Relaxed structures: I41md NbP(001) on P42/mnm ZnF2(100)

4 cells of NbP(001) on 3 of ZnF2(100), with [1-10] along [010]; the film is strained by −0.4% and −0.7% in the plane and +0.6% along its normal. The learned potential PET-MAD placed the film on the substrate, for up to three pairs of terminations. DFT then relaxed up to 6 Å on each side of the interface, with the rest of the substrate held and the rest of the film rigid, and the same atoms of each slab alone.

The strained slab of I41md NbP(001) alone (20 Nb and 20 P atoms), relaxed in r2SCAN+rVV10:
40
Lattice="0 4.683 0 -9.3961 0 0 0 0 25.6" pbc="T T F"
Nb -7.535 1.201 6.625
Nb -2.837 1.201 6.625
Nb -5.186 3.542 6.625
Nb -0.488 3.542 6.625
P -5.186 1.2 7.466
P -0.488 1.2 7.466
P -7.535 3.542 7.466
P -2.837 3.542 7.466
Nb -8.709 0.03 9.373
Nb -4.011 0.03 9.373
Nb -6.36 2.372 9.373
Nb -1.662 2.372 9.373
P -6.36 0.03 10.336
P -1.662 0.03 10.336
P -8.709 2.372 10.336
P -4.011 2.372 10.336
Nb -5.186 1.201 12.234
Nb -0.488 1.201 12.234
Nb -7.535 3.542 12.234
Nb -2.837 3.542 12.234
P -7.534 1.202 13.19
P -2.835 1.202 13.19
P -5.185 3.543 13.19
P -0.486 3.543 13.19
Nb -6.358 0.03 15.083
Nb -1.66 0.03 15.083
Nb -8.707 2.371 15.083
Nb -4.009 2.371 15.083
P -8.708 0.029 16.057
P -4.01 0.029 16.057
P -6.359 2.371 16.057
P -1.661 2.371 16.057
Nb -7.531 1.203 17.995
Nb -2.833 1.203 17.995
Nb -5.182 3.545 17.995
Nb -0.484 3.545 17.995
P -5.185 1.203 18.89
P -0.487 1.203 18.89
P -7.534 3.544 18.89
P -2.836 3.544 18.89
